Relaxed surfaces of KTe6Ni30Ta6Cu6 (Cmmm)

Miller indices refer to the conventional cell with roughly a = 5.2 Å, b = 15.5 Å, c = 18.5 Å. A slab's termination, or an adsorbate's site, needn't be the most stable one. Unless it was free, the lattice is the bulk crystal's, which may come from another functional.

A (132) slab (24 Cu, 4 K, 120 Ni, 24 Ta and 24 Te atoms), relaxed in r2SCAN+rVV10 with the first 110 atoms held:
196
Lattice="10.9473 0 0 -3.6467 19.9047 0 0 0 31.9207" pbc="T T F"
Ni 7.295 18.715 12.248
Ni -0.009 18.729 12.252
Ni 3.652 18.728 12.254
Ni 9.119 9.348 12.479
Ni 1.82 9.353 12.48
Ni 5.47 9.352 12.481
Ni -1.827 14.785 12.661
Ni 1.82 14.785 12.66
Ni 5.47 14.784 12.66
Te 1.793 0.434 12.86
Te 5.468 0.421 12.883
Te 9.143 0.415 12.908
Ni -0.005 10.976 13.119
Ni 3.645 10.976 13.12
Ni 7.295 10.975 13.121
Ta -0.004 16.381 13.289
Ta 3.643 16.376 13.285
Ta 7.297 16.375 13.289
Ni 1.82 7.046 13.533
Ni 5.468 7.035 13.522
Ni 9.119 7.03 13.532
Cu -1.829 12.546 13.739
Cu 1.82 12.546 13.739
Cu 5.47 12.546 13.739
Ni 5.47 18.046 13.945
Ni -1.829 18.061 13.946
Ni 1.822 18.057 13.956
Ta -0.007 8.717 14.189
Ta 3.647 8.715 14.193
Ta 7.293 8.711 14.189
Ni -0.005 14.116 14.357
Ni 3.645 14.115 14.358
Ni 7.295 14.115 14.359
Te 1.793 4.772 14.57
Te 5.468 4.766 14.595
Te 9.143 4.753 14.618
Ni -1.831 10.307 14.817
Ni 1.82 10.307 14.818
Ni 5.47 10.307 14.818
Ni -1.829 15.744 14.999
Ni 1.82 15.739 14.997
Ni 5.47 15.739 14.998
Ni -0.005 6.377 15.23
Ni 3.638 6.364 15.224
Ni 7.298 6.363 15.226
K 3.643 1.925 15.436
Cu -0.005 11.877 15.436
Cu 3.645 11.877 15.437
Cu 7.293 11.877 15.436
Ni 0.001 17.39 15.649
Ni 3.645 17.377 15.643
Ni 7.288 17.391 15.647
Ni 1.82 8.014 15.876
Ni 5.468 8.01 15.874
Ni 9.117 8.015 15.875
Ni -1.831 13.447 16.055
Ni 1.82 13.446 16.055
Ni 5.47 13.447 16.056
Te -1.829 18.988 16.278
Te 1.846 18.982 16.303
Te 5.444 19.001 16.255
Ni -0.005 9.638 16.515
Ni 3.644 9.637 16.516
Ni 7.292 9.638 16.514
Ta -0.007 15.038 16.68
Ta 3.647 15.037 16.684
Ta 7.293 15.043 16.684
Ni 1.818 5.697 16.917
Ni 5.469 5.693 16.927
Ni 9.117 5.708 16.927
Cu -1.83 11.208 17.134
Cu 1.819 11.208 17.134
Cu 5.468 11.208 17.134
Ni 1.82 16.708 17.34
Ni 5.468 16.723 17.34
Ni -1.828 16.719 17.351
Ta -0.004 7.377 17.588
Ta 3.643 7.373 17.584
Ta 7.29 7.379 17.584
Ni -0.005 12.777 17.753
Ni 3.644 12.777 17.754
Ni 7.292 12.778 17.752
Te 1.818 3.428 17.99
Te 5.493 3.415 18.013
Te 9.09 3.434 17.965
Ni 1.82 8.969 18.213
Ni 5.466 8.969 18.212
Ni 9.117 8.969 18.213
Ni -1.831 14.401 18.392
Ni 1.82 14.401 18.393
Ni 5.468 14.406 18.394
Ni -0.012 5.026 18.619
Ni 3.648 5.025 18.621
Ni 7.292 5.039 18.625
K -0.007 0.587 18.831
Cu -0.005 10.539 18.832
Cu 3.643 10.539 18.831
Cu 7.292 10.539 18.831
Ni -0.005 16.039 19.038
Ni 3.638 16.053 19.042
Ni 7.298 16.052 19.044
Ni 1.818 6.672 19.269
Ni 5.466 6.677 19.27
Ni 9.117 6.676 19.271
Ni 5.466 12.109 19.45
Ni -1.831 12.108 19.45
Ni 1.82 12.109 19.451
Te -1.804 17.644 19.698
Te 5.468 17.65 19.673
Te 1.793 17.663 19.65
Te 1.91 9.894 6.922
Te 9.033 9.87 6.926
Te 5.465 7.916 7.628
K 0.069 6.585 7.788
Ni 0 9.516 8.409
Ni 3.628 9.226 8.475
Ni 7.305 9.221 8.476
Ni 5.471 10.758 9.185
Ni -1.903 10.897 9.168
Ni 1.894 10.904 9.169
Ni -0.008 12.379 9.796
Ni 3.71 12.392 9.825
Ni 7.233 12.386 9.827
Ni 9.146 8.548 10.05
Ni 5.468 8.421 10.08
Ni 1.795 8.552 10.057
Cu -1.842 13.88 10.411
Cu 1.832 13.877 10.41
Cu 5.473 13.94 10.428
Ta 3.658 10.145 10.774
Ta 7.283 10.137 10.775
Ta -0.005 10.174 10.76
Te 1.823 6.263 11.045
Te 9.128 6.254 11.028
Ni -0.004 15.429 11.059
Ni 3.631 15.445 11.056
Ni 7.309 15.451 11.06
Te 5.451 6.177 11.155
Ni -1.843 11.691 11.472
Ni 1.833 11.692 11.472
Ni 5.472 11.701 11.471
Ni 5.467 17.042 11.69
Ni -1.822 17.051 11.697
Ni 1.818 17.051 11.698
Ni -0.004 7.783 11.765
Ni 3.639 7.768 11.786
Ni 7.297 7.754 11.78
K 7.352 3.244 11.903
Cu -0.005 13.228 12.043
Cu 3.647 13.24 12.057
Cu 7.294 13.242 12.058
Ni -0.024 8.314 19.899
Ni 3.642 8.323 19.91
Ni 7.31 8.314 19.897
Ta -0.013 13.692 20.089
Ta 3.643 13.696 20.067
Ta 7.301 13.697 20.088
Ni 1.844 4.541 20.306
Ni 5.442 4.55 20.315
Ni 9.116 4.556 20.298
Cu 1.801 9.88 20.363
Cu 5.485 9.88 20.363
Cu 9.117 9.877 20.525
Ni 1.812 15.322 20.812
Ni 5.476 15.314 20.821
Ni -1.831 15.317 20.875
Ta 0.035 6.126 20.969
Ta 7.255 6.133 20.975
Ta 3.637 6.176 21.009
Ni 3.643 11.336 21.075
Ni -0.001 11.363 21.125
Ni 7.288 11.365 21.125
Ni 9.119 7.676 21.464
Ni 1.79 7.795 21.482
Ni 5.493 7.793 21.482
Ni -1.83 12.936 21.714
Ni 1.853 12.889 21.764
Ni 5.434 12.889 21.764
Cu -0.103 9.082 22.4
Cu 7.388 9.082 22.398
Ni 3.643 14.451 22.489
Cu 3.642 8.846 22.585
Ni 1.879 10.461 22.578
Ni 5.406 10.46 22.579
Ni 0.031 14.357 22.577
Ni 7.257 14.353 22.581
Ni -1.83 10.801 22.8
Te 1.809 15.968 23.28
Te 5.477 15.955 23.299
Ta 3.641 11.936 23.418
Ta 0.23 11.964 23.448
Ta 7.058 11.961 23.447
Te -1.829 15.697 23.493
Ni -1.83 13.226 24.027
Ni 1.936 13.585 24.092
Ni 5.348 13.574 24.097

A (151) slab (24 Cu, 4 K, 120 Ni, 24 Ta and 24 Te atoms), relaxed in r2SCAN+rVV10 with the first 83 atoms held:
196
Lattice="15.0468 0 0 4.4263 18.7078 0 0 0 27.3851" pbc="T T F"
Te 5.749 9.405 11.476
Ta 11.5 12.959 11.536
Ta 3.536 1.108 11.628
Cu 17.256 16.384 11.583
Te 9.308 4.655 11.721
Ni 13.272 11.119 11.722
Ni 3.979 14.651 11.783
Ni 9.731 18.055 11.822
Ni 11.059 2.88 11.882
Ni 5.749 12.856 11.971
Cu 11.502 16.322 12.02
Ni 12.83 1.074 12.071
Ni 7.524 11.041 12.16
Ni 13.272 14.589 12.22
Ni 5.306 2.83 12.327
Ni 19.026 17.992 12.262
Te 9.308 9.271 12.383
Ta 15.044 12.833 12.418
Ta 7.074 0.977 12.5
Te 12.811 4.539 12.535
K 3.536 6.905 12.459
Cu 5.749 16.259 12.459
Ni 16.813 10.98 12.59
Ni 7.519 14.526 12.656
Ni 13.272 17.929 12.698
Ni 14.594 2.768 12.758
Ni 9.289 12.736 12.847
Ni 1.323 0.953 12.947
Cu 15.043 16.196 12.898
Ni 11.059 10.93 13.036
Ni 16.814 14.463 13.096
Ni 7.519 17.867 13.135
Ni 8.846 2.691 13.196
Te 12.811 9.154 13.197
Ta 3.536 12.702 13.29
Cu 9.289 16.133 13.335
Ta 10.618 0.851 13.382
Te 1.323 4.405 13.442
Ni 5.306 10.853 13.478
Ni 11.059 14.4 13.534
Ni 3.098 2.642 13.638
Ni 16.814 17.803 13.575
Ni 12.83 12.61 13.725
Ni 4.862 0.823 13.821
Cu 18.583 16.07 13.773
Ni 14.594 10.791 13.908
Ni 5.305 14.337 13.971
Ni 11.059 17.74 14.012
Ni 12.387 2.58 14.068
Te 16.369 9.028 14.104
Ta 7.074 12.582 14.164
Cu 12.829 16.008 14.211
Ta 14.156 0.731 14.256
Te 4.882 4.279 14.349
Ni 8.846 10.742 14.35
Ni 14.6 14.274 14.411
Ni 5.305 17.678 14.45
Ni 6.633 2.503 14.51
Ni 16.369 12.48 14.599
Cu 7.076 15.945 14.648
Ni 8.404 0.697 14.699
Ni 3.098 10.665 14.788
Ni 8.846 14.212 14.848
Ni 14.6 17.615 14.89
Ni 0.879 2.453 14.956
Te 4.882 8.894 15.011
Ta 10.618 12.456 15.046
Ta 2.648 0.6 15.128
K 14.156 6.528 15.087
Cu 16.369 15.882 15.087
Te 8.384 4.162 15.163
Ni 12.387 10.603 15.218
Ni 18.139 14.149 15.284
Ni 8.846 17.552 15.326
Ni 10.168 2.392 15.386
Ni 4.862 12.359 15.475
Cu 10.616 15.819 15.526
Ni 11.943 0.577 15.575
Ni 6.633 10.553 15.664
Ni 12.387 14.086 15.724
Ni 4.42 2.314 15.824
Te 8.384 8.778 15.825
Ni 18.139 17.49 15.763
Te 5.014 11.677 7.531
Te 10.434 11.698 7.585
Ni 3.253 13.607 7.735
Ni 14.086 12.179 8.321
Ni 4.858 15.311 8.416
Ni 6.533 13.491 8.529
Ni 13.804 1.502 8.73
Ni 8.26 11.825 8.667
Ta 16.076 13.456 8.921
Ni 14.149 14.903 8.857
Ni 4.837 18.374 8.861
K 8.45 8.65 8.986
Ni 2.768 11.604 9.033
Te 15.571 3.392 9.081
Cu 6.656 16.78 9.051
Te 6.049 3.423 9.198
Ni 8.364 15.046 9.243
Cu 15.786 16.699 9.329
Te 13.704 9.942 9.441
Ni 10.154 13.345 9.402
Ni 14.163 18.546 9.405
Ni 2.12 1.382 9.509
Ni 11.934 11.608 9.523
Ni 17.679 15.117 9.593
Ni 8.38 18.365 9.731
Ta 4.431 13.321 9.815
Ta 11.575 1.318 9.921
Ni 9.692 2.939 9.86
Ni 6.173 11.375 9.924
Cu 10.183 16.625 9.901
Ni 17.636 18.212 10.042
Ni 11.954 14.872 10.067
Ni 3.856 2.994 10.213
Ni 15.539 11.397 10.277
Cu 4.416 16.592 10.315
Ni 5.749 1.281 10.371
Te 17.271 9.631 10.41
Ni 13.719 13.148 10.35
Ni 6.207 14.894 10.528
Ni 13.318 3.054 10.57
Ta 7.971 13.107 10.642
Ni 11.949 18.267 10.551
Cu 13.697 16.508 10.702
Ta 15.034 1.145 10.759
Ni 9.726 11.26 10.825
Ni 15.512 14.808 10.914
Ni 6.207 18.141 10.995
Ni 7.554 2.964 11.06
Ni 17.264 13.012 11.116
Cu 8.002 16.454 11.157
Ni 9.282 1.166 11.287
Ni 3.985 11.182 11.289
Ni 1.728 2.973 11.424
Ni 9.742 14.732 11.369
Ni 15.505 18.089 11.389
Ta 14.185 12.33 15.905
Cu 4.866 15.746 15.875
Ta 6.21 0.478 16.006
Ni 15.934 10.51 16.124
Ni 6.623 14.044 16.144
Te 11.928 3.952 16.21
Ni 12.373 17.411 16.175
Ni 13.703 2.177 16.301
Ni 8.372 12.275 16.328
Ni 0.43 0.41 16.437
Cu 14.11 15.679 16.404
Ni 10.177 10.454 16.546
Ni 15.929 14.031 16.499
Ni 6.621 17.327 16.615
Ni 7.983 2.148 16.712
Ta 17.661 12.293 16.82
Cu 8.397 15.641 16.782
Ta 9.76 0.31 16.875
Ni 4.407 10.499 16.973
Ni 10.184 13.94 17.041
Ni 15.947 17.211 17.03
Te 15.432 3.769 17.156
Ni 3.958 0.244 17.299
Ni 2.147 2.011 17.266
Ni 11.932 12.157 17.271
Ni 4.465 13.892 17.34
Cu 17.689 15.501 17.406
Ni 10.185 17.169 17.494
Te 12.393 9.729 17.636
Ta 6.171 12.145 17.611
Ni 11.507 1.989 17.654
Cu 11.947 15.495 17.702
Ta 13.259 0.032 17.794
Ni 7.986 10.411 17.757
Ni 13.762 13.723 17.838
Ni 4.454 17.056 17.773
Ni 14.351 11.229 18.01
Ni 5.781 1.859 18.101
Te 3.973 3.532 18.134
Ni 7.533 0.077 18.152
Ni 8.002 13.763 18.221
Cu 6.176 15.401 18.218
Ta 9.689 12.036 18.335
Ni 13.764 17.106 18.288
Ni 14.939 1.709 18.514
Ni 15.961 12.851 18.521
Cu 15.483 15.345 18.491
K 9.237 4.755 18.573
Te 16.783 10.367 18.579
Ta 6.065 18.646 18.576
Ni 7.964 17.021 18.723
Ni 9.4 1.604 18.849
Cu 9.716 15.333 19.001
Ni 15.54 18.583 18.994
Ni 3.524 1.362 19.33
Ta 9.779 18.514 19.354
Te 12.653 1.668 19.973
Te 7.36 1.641 20.181

A (151) slab (24 Cu, 4 K, 120 Ni, 24 Ta and 24 Te atoms), relaxed in r2SCAN+rVV10 with the first 82 atoms held:
196
Lattice="15.0468 0 0 4.4263 18.7078 0 0 0 27.5742" pbc="T T F"
Ni 3.979 14.651 11.622
Ni 11.059 2.88 11.721
Ni 9.731 18.055 11.661
Ni 5.749 12.856 11.81
Ni 12.83 1.074 11.91
Cu 11.502 16.322 11.859
Ni 7.524 11.041 11.999
Ni 13.272 14.589 12.059
Ni 19.026 17.992 12.101
Ni 5.306 2.83 12.167
Te 9.308 9.271 12.222
Ta 7.074 0.977 12.339
K 3.536 6.905 12.298
Ta 15.044 12.833 12.257
Cu 5.749 16.259 12.298
Te 12.811 4.539 12.374
Ni 16.813 10.98 12.43
Ni 7.519 14.526 12.495
Ni 13.272 17.929 12.537
Ni 14.594 2.768 12.597
Ni 9.289 12.736 12.686
Cu 15.043 16.196 12.737
Ni 1.323 0.953 12.786
Ni 11.059 10.93 12.875
Ni 16.814 14.463 12.935
Ni 8.846 2.691 13.035
Te 12.811 9.154 13.036
Ni 7.519 17.867 12.974
Ta 3.536 12.702 13.129
Ta 10.618 0.851 13.221
Cu 9.289 16.133 13.174
Te 1.323 4.405 13.281
Ni 5.306 10.853 13.317
Ni 11.059 14.4 13.373
Ni 16.814 17.803 13.414
Ni 3.098 2.642 13.477
Ni 12.83 12.61 13.564
Cu 18.583 16.07 13.612
Ni 4.862 0.823 13.66
Ni 14.594 10.791 13.747
Ni 5.305 14.337 13.81
Ni 12.387 2.58 13.907
Te 16.369 9.028 13.943
Ni 11.059 17.74 13.851
Ta 7.074 12.582 14.003
Ta 14.156 0.731 14.095
Cu 12.829 16.008 14.05
Te 4.882 4.279 14.188
Ni 8.846 10.742 14.189
Ni 14.6 14.274 14.25
Ni 6.633 2.503 14.349
Ni 5.305 17.678 14.289
Ni 16.369 12.48 14.438
Ni 8.404 0.697 14.538
Cu 7.076 15.945 14.487
Ni 3.098 10.665 14.627
Ni 8.846 14.212 14.687
Ni 14.6 17.615 14.729
Ni 0.879 2.453 14.795
Te 4.882 8.894 14.85
K 14.156 6.528 14.926
Ta 10.618 12.456 14.885
Cu 16.369 15.882 14.926
Ta 2.648 0.6 14.967
Te 8.384 4.162 15.002
Ni 12.387 10.603 15.058
Ni 18.139 14.149 15.123
Ni 10.168 2.392 15.225
Ni 8.846 17.552 15.166
Ni 4.862 12.359 15.314
Ni 11.943 0.577 15.414
Cu 10.616 15.819 15.365
Ni 6.633 10.553 15.503
Ni 12.387 14.086 15.564
Ni 18.139 17.49 15.602
Ni 4.42 2.314 15.663
Te 8.384 8.778 15.664
Ta 6.192 0.474 15.849
Ta 14.156 12.325 15.757
Cu 4.863 15.756 15.802
Te 11.943 4.028 15.909
Ni 15.926 10.476 15.945
Te 4.983 11.728 7.456
Ni 14.125 12.108 8.143
Te 9.567 11.515 8.169
Ni 6.624 13.454 8.421
Ni 17.759 11.751 8.886
Ta 15.99 13.48 8.866
Te 15.482 3.367 9.033
K 8.286 8.389 8.994
Ni 8.287 15.092 9.125
Ni 11.905 11.805 9.248
Ni 10.189 13.598 9.219
Cu 15.865 16.718 9.245
Te 13.57 9.971 9.276
Ni 2.245 1.459 9.416
Ni 9.704 2.793 9.563
Ta 4.428 13.407 9.603
Ni 17.636 15.101 9.602
Ni 8.336 18.328 9.57
Cu 10.139 16.606 9.741
Te 4.304 3.267 9.805
Ni 6.141 11.454 9.776
Ta 11.566 1.292 9.858
Ni 11.979 14.962 9.966
Cu 4.469 16.581 10.027
Ni 15.507 11.413 10.106
Ni 13.739 13.259 10.096
Ni 17.642 18.178 10.054
Ni 5.709 1.217 10.183
Te 17.253 9.667 10.21
Ni 13.295 2.96 10.419
Ta 8.017 13.065 10.429
Ni 6.204 14.878 10.382
Ni 11.905 18.23 10.429
Ta 15.04 1.11 10.547
Cu 13.731 16.542 10.581
Ni 7.502 2.726 10.728
Ni 9.795 11.23 10.688
Ni 15.475 14.843 10.768
Ni 6.167 18.144 10.812
Ni 17.251 13.035 10.943
Ni 9.317 1.072 11.034
Cu 7.94 16.482 10.997
Ni 3.957 11.254 11.085
Te 9.121 4.526 11.201
Te 5.747 9.475 11.196
Ni 9.696 14.761 11.244
Ni 15.49 18.077 11.233
Ni 1.75 2.975 11.283
Ta 11.484 13.014 11.354
Ta 3.538 1.076 11.466
Ni 13.247 11.136 11.493
Cu 17.253 16.377 11.534
Ni 6.601 14.037 16.001
Ni 12.386 17.434 16.012
Ni 13.69 2.233 16.138
Ni 8.382 12.261 16.168
Ni 0.455 0.421 16.269
Cu 14.124 15.683 16.261
Ni 10.123 10.442 16.419
Ni 15.894 13.985 16.404
Ni 7.948 2.166 16.536
Ni 6.617 17.325 16.457
Ta 17.682 12.218 16.64
Cu 8.39 15.622 16.596
Ta 9.746 0.346 16.731
Ni 4.45 10.388 16.835
Ni 10.168 13.935 16.839
Te 11.962 8.873 16.879
Ni 15.886 17.273 16.899
Te 15.452 3.72 17.033
Ni 11.898 12.077 17.039
Ni 3.967 0.238 17.147
Ni 2.226 2.029 17.056
Cu 17.659 15.568 17.081
Ni 13.74 10.441 17.301
Ni 4.442 13.9 17.306
Ni 10.177 17.182 17.305
Ni 11.458 2.093 17.489
Ta 6.121 12.129 17.5
Cu 11.981 15.504 17.49
Ta 13.247 0.168 17.627
Ni 7.949 10.415 17.613
Ni 13.671 13.697 17.714
Ni 4.436 17.094 17.689
Ni 5.729 1.909 17.892
Te 3.989 3.648 17.853
Ni 15.52 12.093 17.909
Ni 7.498 0.158 18.002
Ni 17.395 10.263 17.996
Ni 8.001 13.763 18.058
Cu 6.188 15.406 18.1
Ni 13.717 17.15 18.21
K 9.321 5.038 18.275
Ta 9.708 12.08 18.258
Cu 15.42 15.347 18.349
Ni 15.116 1.719 18.423
Ni 17.283 13.743 18.526
Ni 7.997 16.94 18.52
Ta 6.149 18.633 18.484
Ni 9.203 1.761 18.669
Ni 3.97 11.936 18.664
Ni 11.484 13.571 18.846
Ni 11.077 0.041 18.873
Cu 9.77 15.292 18.895
Ni 17.193 16.917 18.997
Ni 3.537 1.506 19.126
Te 15.259 9.999 19.147
Cu 3.99 15.335 19.21
Ta 9.717 18.484 19.245
Ni 11.519 16.907 19.338
Ni 13.149 1.425 19.637
Ni 19.062 18.326 19.675
Te 7.131 1.802 19.986
Te 11.029 2.405 20.118
